Relaxed structures: I4/mcm W2B(001) on I4/mcm Mo2B(001)

1 cell of W2B(001) on 1 of Mo2B(001), with [100] along [010]; the film is strained by −0.1% and −0.1% in the plane and +0.5% along its normal. The learned potential PET-MAD placed the film on the substrate, for up to three pairs of terminations. DFT then relaxed up to 6 Å on each side of the interface, with the rest of the substrate held and the rest of the film rigid, and the same atoms of each slab alone.

The interface (20 B, 20 Mo and 20 W atoms), relaxed in r2SCAN+rVV10:
60
Lattice="5.5335 0 0 0 5.5335 0 0 0 35.84" pbc="T T F"
Mo 3.805 0.825 6.935
Mo 0.818 1.728 6.932
Mo 4.71 3.8 6.938
Mo 1.728 4.716 6.934
B 2.761 2.766 7.616
B 5.532 5.533 8.247
Mo 1.859 0.998 9.208
Mo 4.535 1.86 9.209
Mo 0.994 3.673 9.209
Mo 3.671 4.54 9.21
B 5.533 5.533 10.271
B 2.768 2.767 10.495
Mo 3.706 0.94 11.589
Mo 0.94 1.827 11.589
Mo 4.594 3.706 11.589
Mo 1.827 4.594 11.589
B 0 0 12.797
B 2.767 2.767 12.759
Mo 1.83 0.931 13.958
Mo 4.602 1.83 13.958
Mo 0.931 3.704 13.958
Mo 3.704 4.603 13.958
B 2.766 2.767 15.105
B 0 0 15.183
Mo 3.688 0.947 16.329
Mo 0.946 1.845 16.329
Mo 4.587 3.688 16.329
Mo 1.845 4.587 16.329
B 0 0 17.455
B 2.767 2.767 17.617
W 1.804 0.92 18.701
W 4.613 1.804 18.701
W 0.919 3.73 18.701
W 3.73 4.614 18.701
B 2.766 2.767 19.782
B 0 0 20.002
W 3.677 0.968 21.081
W 0.968 1.856 21.081
W 4.565 3.678 21.081
W 1.856 4.565 21.081
B 0 0 22.152
B 2.766 2.767 22.398
W 1.799 0.908 23.467
W 4.625 1.798 23.468
W 0.907 3.735 23.467
W 3.735 4.625 23.468
B 2.767 2.766 24.492
B 0.001 0 24.762
W 3.692 0.969 25.85
W 0.97 1.842 25.847
W 1.84 4.562 25.848
W 4.562 3.694 25.851
B 0 5.532 26.949
B 2.768 2.765 27.058
W 1.816 0.949 28.212
W 4.584 1.813 28.214
W 0.951 3.721 28.213
W 3.724 4.583 28.215
B 0.002 0.001 28.924
B 2.768 2.764 28.949

The strained slab of I4/mcm W2B(001) alone (10 B and 20 W atoms), relaxed in r2SCAN+rVV10:
30
Lattice="5.5335 0 0 0 5.5335 0 0 0 24" pbc="T T F"
W 1.727 0.867 6.916
W 4.663 1.727 6.916
W 0.867 3.803 6.916
W 3.804 4.662 6.916
B 2.765 2.765 7.74
B 5.532 5.532 8.207
W 3.675 0.999 9.216
W 0.999 1.855 9.216
W 4.532 3.675 9.215
W 1.856 4.531 9.215
B 5.532 5.532 10.278
B 2.765 2.765 10.565
W 1.79 0.901 11.609
W 4.629 1.789 11.609
W 0.901 3.741 11.609
W 3.742 4.628 11.609
B 2.766 2.765 12.633
B 0 5.532 12.903
W 3.691 0.968 13.99
W 0.969 1.841 13.988
W 4.561 3.692 13.992
W 1.839 4.56 13.989
B 5.533 5.531 15.09
B 2.768 2.763 15.199
W 1.815 0.948 16.352
W 4.583 1.812 16.354
W 0.95 3.719 16.354
W 3.723 4.581 16.356
B 0.001 0 17.064
B 2.767 2.763 17.09

The interface (20 B, 20 Mo and 20 W atoms), relaxed in r2SCAN+rVV10:
60
Lattice="5.5335 0 0 0 5.5335 0 0 0 35.84" pbc="T T F"
B 2.766 2.764 6.546
Mo 1.793 0.944 7.258
Mo 4.587 1.792 7.26
Mo 0.943 3.737 7.257
Mo 3.739 4.586 7.257
B 2.767 2.766 8.328
B 5.533 0 8.448
Mo 3.699 0.959 9.571
Mo 0.96 1.835 9.571
Mo 4.573 3.7 9.571
Mo 1.832 4.572 9.57
B 0.001 0 10.717
B 2.767 2.766 10.832
Mo 1.827 0.94 11.96
Mo 4.594 1.827 11.96
Mo 0.94 3.706 11.96
Mo 3.706 4.594 11.96
B 2.767 2.767 13.064
B 0 0 13.243
Mo 3.68 0.964 14.332
Mo 0.964 1.853 14.332
Mo 4.569 3.68 14.332
Mo 1.853 4.569 14.332
B 0 0 15.378
B 2.767 2.766 15.649
Mo 1.798 0.906 16.699
Mo 4.626 1.797 16.699
Mo 0.907 3.735 16.699
Mo 3.736 4.626 16.699
B 2.767 2.766 17.766
B 0 0 18.034
W 3.678 0.975 19.069
W 0.975 1.855 19.069
W 4.558 3.678 19.069
W 1.854 4.558 19.069
B 5.533 0 20.125
B 2.767 2.767 20.397
W 1.791 0.904 21.446
W 4.628 1.79 21.448
W 0.904 3.743 21.447
W 3.743 4.628 21.448
B 2.767 2.767 22.481
B 5.533 0 22.784
W 3.658 0.98 23.824
W 0.982 1.873 23.823
W 4.554 3.662 23.827
W 1.869 4.55 23.826
B 0.001 5.532 24.844
B 2.767 2.765 25.146
W 1.79 0.924 26.219
W 4.608 1.788 26.218
W 0.923 3.741 26.217
W 3.744 4.609 26.216
B 2.768 2.765 27.292
B 0 5.531 27.471
W 3.731 1.002 28.566
W 1.009 1.795 28.566
W 4.533 3.729 28.562
W 1.803 4.529 28.562
B 0.001 5.528 29.323

The strained slab of I4/mcm W2B(001) alone (10 B and 20 W atoms), relaxed in r2SCAN+rVV10:
30
Lattice="5.5335 0 0 0 5.5335 0 0 0 24" pbc="T T F"
B 5.531 0 6.514
W 3.708 1.009 7.276
W 1.007 1.824 7.276
W 4.523 3.71 7.276
W 1.822 4.525 7.275
B 5.531 0 8.361
B 2.765 2.767 8.569
W 1.775 0.915 9.612
W 4.616 1.777 9.613
W 0.913 3.757 9.613
W 3.754 4.618 9.614
B 2.765 2.767 10.671
B 5.531 0.001 10.983
W 3.656 0.981 11.999
W 0.981 1.874 11.998
W 4.552 3.662 12.002
W 1.867 4.551 12.001
B 5.532 5.533 13.019
B 2.766 2.766 13.321
W 1.788 0.924 14.395
W 4.606 1.789 14.393
W 0.921 3.741 14.392
W 3.742 4.61 14.391
B 2.766 2.765 15.467
B 5.532 5.531 15.646
W 3.729 1.002 16.741
W 1.007 1.796 16.741
W 4.531 3.729 16.737
W 1.801 4.529 16.737
B 5.532 5.529 17.499

The interface (20 B, 20 Mo and 20 W atoms), relaxed in r2SCAN+rVV10:
60
Lattice="5.5335 0 0 0 5.5335 0 0 0 35.84" pbc="T T F"
B 2.766 2.764 6.58
Mo 1.793 0.944 7.292
Mo 4.587 1.792 7.294
Mo 0.943 3.737 7.292
Mo 3.739 4.586 7.292
B 2.767 2.766 8.363
B 5.533 0 8.482
Mo 3.699 0.959 9.605
Mo 0.96 1.835 9.605
Mo 4.573 3.7 9.605
Mo 1.832 4.572 9.604
B 0.001 0 10.752
B 2.767 2.766 10.867
Mo 1.827 0.94 11.995
Mo 4.594 1.827 11.995
Mo 0.94 3.706 11.995
Mo 3.706 4.594 11.995
B 2.767 2.767 13.093
B 0 0 13.278
Mo 3.676 0.963 14.361
Mo 0.963 1.857 14.361
Mo 4.571 3.676 14.361
Mo 1.857 4.57 14.361
B 0 0 15.463
B 2.767 2.766 15.715
Mo 1.789 0.897 16.74
Mo 4.636 1.789 16.74
Mo 0.897 3.744 16.74
Mo 3.745 4.636 16.74
B 2.767 2.766 17.77
W 3.714 0.964 19.064
W 0.964 1.819 19.064
W 4.569 3.713 19.064
W 1.819 4.568 19.064
B 0 5.533 20.161
B 2.767 2.766 20.346
W 1.797 0.911 21.456
W 4.622 1.797 21.456
W 0.912 3.735 21.456
W 3.736 4.621 21.457
B 2.767 2.766 22.535
B 0 5.533 22.769
W 3.677 0.969 23.837
W 0.97 1.855 23.838
W 4.564 3.676 23.837
W 1.856 4.563 23.838
B 0 5.533 24.867
B 2.767 2.767 25.137
W 1.795 0.927 26.226
W 4.606 1.795 26.223
W 0.925 3.736 26.224
W 3.737 4.609 26.222
B 2.767 2.765 27.324
B 0.002 5.531 27.433
W 3.718 0.954 28.588
W 0.957 1.816 28.59
W 4.582 3.716 28.586
W 1.817 4.579 28.588
B 2.768 2.768 29.299
B 0.001 5.53 29.324
